Relaxed crystal structures

Pd5P2 (C2/c), relaxed in r2SCAN:
{"group": "C2/c", "cell": {"a": 13.217, "b": 5.67, "c": 5.654, "beta": 100.26}, "sites": [["Pd", "4e", 0, 0.0499, 0.25], ["Pd", "8f", 0.0927, 0.4052, 0.9358], ["Pd", "8f", 0.2155, 0.0976, 0.3007], ["P", "8f", 0.1177, 0.2158, 0.5867]]}

Rh5B2 (C2/c), relaxed in r2SCAN:
{"group": "C2/c", "cell": {"a": 12.402, "b": 4.891, "c": 5.424, "beta": 97.07}, "sites": [["Rh", "4e", 0, 0.0784, 0.25], ["Rh", "8f", 0.0952, 0.4, 0.9181], ["Rh", "8f", 0.2171, 0.0626, 0.3113], ["B", "8f", 0.1115, 0.1992, 0.5743]]}

Nd5Ga2 (C2/c), relaxed in r2SCAN:
{"group": "C2/c", "cell": {"a": 16.505, "b": 6.53, "c": 8.206, "beta": 96.8}, "sites": [["Nd", "4e", 0, 0.1106, 0.25], ["Nd", "8f", 0.0907, 0.3723, 0.9217], ["Nd", "8f", 0.2248, 0.0672, 0.3275], ["Ga", "8f", 0.1057, 0.1942, 0.581]]}

Sr5Ga2 (C2/c), relaxed in r2SCAN:
{"group": "C2/c", "cell": {"a": 18.351, "b": 7.512, "c": 8.342, "beta": 98.73}, "sites": [["Sr", "4e", 0, 0.069, 0.25], ["Sr", "8f", 0.0874, 0.385, 0.9233], ["Sr", "8f", 0.2182, 0.0728, 0.3203], ["Ga", "8f", 0.1096, 0.2161, 0.5743]]}

Pd5Al2 (Cccm), relaxed in r2SCAN:
{"group": "Cccm", "cell": {"a": 6.136, "b": 12.298, "c": 5.47}, "sites": [["Pd", "4a", 0, 0, 0.25], ["Pd", "8h", 0, 0.2294, 0.25], ["Pd", "8l", 0.1616, 0.4092, 0], ["Al", "8l", 0.2321, 0.6183, 0]]}

Pd5Si2 (C2/c), relaxed in r2SCAN:
{"group": "C2/c", "cell": {"a": 12.934, "b": 5.787, "c": 5.55, "beta": 97.67}, "sites": [["Pd", "4e", 0, 0.0423, 0.25], ["Pd", "8f", 0.0907, 0.3716, 0.9614], ["Pd", "8f", 0.2213, 0.0698, 0.3038], ["Si", "8f", 0.1115, 0.2352, 0.5655]]}
